Relaxed structures: Fd-3m YPt2(100) on Fm-3m BaO(100)

1 cell of YPt2(100) on 2 of BaO(100), with [01-1] along [001]; the film is strained by +2.2% and +2.2% in the plane and −2.1% along its normal. The learned potential PET-MAD placed the film on the substrate, for up to three pairs of terminations. DFT then relaxed up to 6 Å on each side of the interface, with the rest of the substrate held and the rest of the film rigid, and the same atoms of each slab alone.

The interface (14 Ba, 14 O, 14 Pt and 7 Y atoms), relaxed in r2SCAN+rVV10:
49
Lattice="3.9007 3.9007 0 -3.9007 3.9007 0 0 0 44.8" pbc="T T F"
Ba -0.001 3.9 7.059
Ba 3.9 3.9 7.059
O -1.955 5.843 7.197
O 1.946 5.843 7.197
O -0.007 3.905 9.73
O 3.893 3.905 9.73
Ba -1.947 1.954 9.789
Ba 1.953 1.954 9.789
Ba 0 0 12.569
O -1.95 1.95 12.569
O 1.95 1.95 12.569
Ba 0 3.901 12.569
O 0 0 15.327
Ba -1.95 1.95 15.327
Ba 1.95 1.95 15.327
O 0 3.901 15.327
Ba 0 0 18.085
O -1.95 1.95 18.085
O 1.95 1.95 18.085
Ba 0 3.901 18.085
Ba -1.936 1.936 20.804
O 0.04 7.759 20.828
Ba 1.916 1.985 20.857
O -0.074 3.975 20.89
O 2.16 5.639 23.299
Ba -0.109 4.014 23.608
Ba -3.804 3.804 23.671
O 1.832 2.069 23.932
Pt -1.671 1.683 25.487
Y 1.479 2.413 26.067
Pt -1.841 3.71 27.158
Pt 0.196 5.75 27.16
Y 3.15 4.644 28.043
Pt 0.145 3.756 28.966
Pt -1.798 5.698 28.972
Y -2.735 2.744 29.929
Pt 0.162 1.796 30.821
Pt 2.112 3.746 30.821
Y -0.813 4.721 31.755
Pt -1.789 1.796 32.689
Pt -3.739 3.746 32.689
Y 1.032 2.665 33.612
Pt 0.091 5.629 34.483
Pt -1.846 3.693 34.64
Y 2.931 4.569 35.334
Pt 0.244 3.753 36.408
Pt -1.791 5.786 36.402
Y 1.066 6.606 37.257
Pt -0.226 1.423 37.736

The strained slab of Fd-3m YPt2(100) alone (14 Pt and 7 Y atoms), relaxed in r2SCAN+rVV10:
21
Lattice="3.9007 3.9007 0 -3.9007 3.9007 0 0 0 25.6" pbc="T T F"
Pt 2.426 5.367 6.82
Y 1.17 2.714 7.302
Pt -1.923 3.771 8.143
Pt 0.122 5.814 8.141
Y 3.203 4.581 9.203
Pt 0.14 3.751 9.917
Pt -1.788 5.68 10.025
Y -2.695 2.699 10.962
Pt 0.121 1.83 11.865
Pt 2.071 3.78 11.865
Y -0.855 4.755 12.799
Pt -1.83 1.83 13.733
Pt -3.78 3.78 13.733
Y 0.991 2.699 14.656
Pt 0.05 5.663 15.527
Pt -1.888 3.727 15.684
Y 2.89 4.604 16.378
Pt -1.832 5.82 17.446
Pt 0.203 3.787 17.452
Y 1.024 6.64 18.301
Pt -0.267 1.458 18.78

The interface (14 Ba, 14 O, 14 Pt and 7 Y atoms), relaxed in r2SCAN+rVV10:
49
Lattice="3.9007 3.9007 0 -3.9007 3.9007 0 0 0 44.8" pbc="T T F"
Ba -0.001 3.9 6.949
Ba 3.9 3.9 6.949
O -1.955 5.843 7.087
O 1.946 5.843 7.087
O -0.007 3.905 9.62
O 3.893 3.905 9.62
Ba -1.947 1.954 9.678
Ba 1.953 1.954 9.678
Ba 0 0 12.459
O -1.95 1.95 12.459
O 1.95 1.95 12.459
Ba 0 3.901 12.459
O 0 0 15.217
Ba -1.95 1.95 15.217
Ba 1.95 1.95 15.217
O 0 3.901 15.217
Ba 0 0 17.975
O -1.95 1.95 17.975
O 1.95 1.95 17.975
Ba 0 3.901 17.975
Ba 1.938 1.95 20.728
Ba 1.946 5.851 20.721
O -0.017 3.945 20.763
O -0.002 7.767 20.797
O -1.706 1.928 23.16
Ba -0.014 0.021 23.559
Ba -0.017 3.878 23.634
O 1.948 1.96 23.972
Y -1.916 5.837 26.116
Pt -1.117 2.955 26.904
Pt 0.943 5.033 26.877
Y -0.07 0.09 27.97
Pt 0.955 2.991 28.674
Pt -0.98 4.913 28.796
Y -2.008 2.048 29.711
Pt 0.904 1.079 30.603
Pt 2.849 3.017 30.62
Y -0.057 3.999 31.541
Pt -1.032 1.073 32.475
Pt -2.982 3.023 32.475
Y 1.897 2.052 33.386
Pt -1.032 3.023 34.317
Pt 0.931 4.991 34.332
Y -0.05 0.104 35.276
Pt 0.935 3.009 36.113
Pt -1.046 4.982 36.119
Y -1.996 2.064 37.286
Pt 2.952 3.103 37.85
Pt 0.855 1.01 37.869

The strained slab of Fd-3m YPt2(100) alone (14 Pt and 7 Y atoms), relaxed in r2SCAN+rVV10:
21
Lattice="3.9007 3.9007 0 -3.9007 3.9007 0 0 0 25.6" pbc="T T F"
Y -1.702 5.644 6.945
Pt 0.944 5.091 7.749
Pt -1.136 2.993 7.754
Y -0.031 0.074 8.775
Pt 1.086 2.87 9.305
Pt -0.875 4.823 9.716
Y -1.984 2.037 10.546
Pt 0.914 1.104 11.413
Pt 2.846 3.033 11.419
Y -0.046 4 12.358
Pt -1.021 1.075 13.291
Pt -2.971 3.025 13.291
Y 1.908 2.054 14.203
Pt -1.021 3.025 15.133
Pt 0.942 4.992 15.148
Y -0.039 0.106 16.093
Pt 0.946 3.011 16.93
Pt -1.035 4.984 16.936
Y -1.985 2.066 18.103
Pt 0.866 1.012 18.686
Pt 2.963 3.105 18.666

The interface (14 Ba, 14 O, 14 Pt and 7 Y atoms), relaxed in r2SCAN+rVV10:
49
Lattice="3.9007 3.9007 0 -3.9007 3.9007 0 0 0 44.8" pbc="T T F"
Ba -0.001 3.9 7.08
Ba 3.9 3.9 7.08
O -1.955 5.843 7.218
O 1.946 5.843 7.218
Ba -1.947 1.954 9.81
Ba 1.953 1.954 9.81
O -0.007 3.905 9.751
O 3.893 3.905 9.751
Ba 0 0 12.59
O -1.95 1.95 12.59
O 1.95 1.95 12.59
Ba 0 3.901 12.59
O 0 0 15.348
Ba -1.95 1.95 15.348
Ba 1.95 1.95 15.348
O 0 3.901 15.348
Ba 0 0 18.106
O -1.95 1.95 18.106
O 1.95 1.95 18.106
Ba 0 3.901 18.106
O 0.01 3.913 20.746
Ba -1.928 5.871 20.845
Ba 1.945 5.843 20.873
O -3.81 3.988 20.965
O 1.755 5.649 23.412
Ba -0.078 3.817 23.486
Ba -3.856 3.941 23.857
O -1.916 5.88 24.154
Pt 1.53 5.425 25.678
Pt -0.412 3.481 26.31
Y -1.716 6.078 26.339
Pt -0.737 1.227 27.752
Pt -2.664 3.154 27.754
Y 0.451 4.344 28.674
Pt -2.576 5.217 29.477
Pt -0.606 7.188 29.674
Y -1.551 2.34 30.515
Pt 1.259 3.201 31.431
Pt -0.691 5.152 31.431
Y -3.617 4.176 32.365
Pt -0.693 3.196 33.282
Pt 1.261 5.156 33.283
Y 2.233 2.233 34.194
Pt -0.704 1.253 35.178
Pt -2.65 3.211 35.157
Y 0.274 4.177 35.944
Pt -2.577 5.217 36.971
Pt -0.751 7.028 36.972
Y -1.677 2.227 37.702

The strained slab of Fd-3m YPt2(100) alone (14 Pt and 7 Y atoms), relaxed in r2SCAN+rVV10:
21
Lattice="3.9007 3.9007 0 -3.9007 3.9007 0 0 0 25.6" pbc="T T F"
Pt -0.636 3.256 6.939
Pt 1.195 5.08 7.028
Y -1.71 6.083 7.617
Pt -0.66 1.3 8.708
Pt -2.584 3.217 8.717
Y 0.275 4.167 9.561
Pt -0.79 7.003 10.353
Pt -2.752 5.038 10.653
Y -1.669 2.218 11.458
Pt 1.289 3.229 12.364
Pt -0.661 5.179 12.364
Y -3.586 4.204 13.297
Pt -0.663 3.224 14.215
Pt 1.291 5.183 14.216
Y -1.638 6.161 15.126
Pt -0.674 1.281 16.11
Pt -2.62 3.238 16.089
Y 0.305 4.205 16.876
Pt -2.547 5.244 17.903
Pt -0.721 7.056 17.904
Y -1.646 2.255 18.634
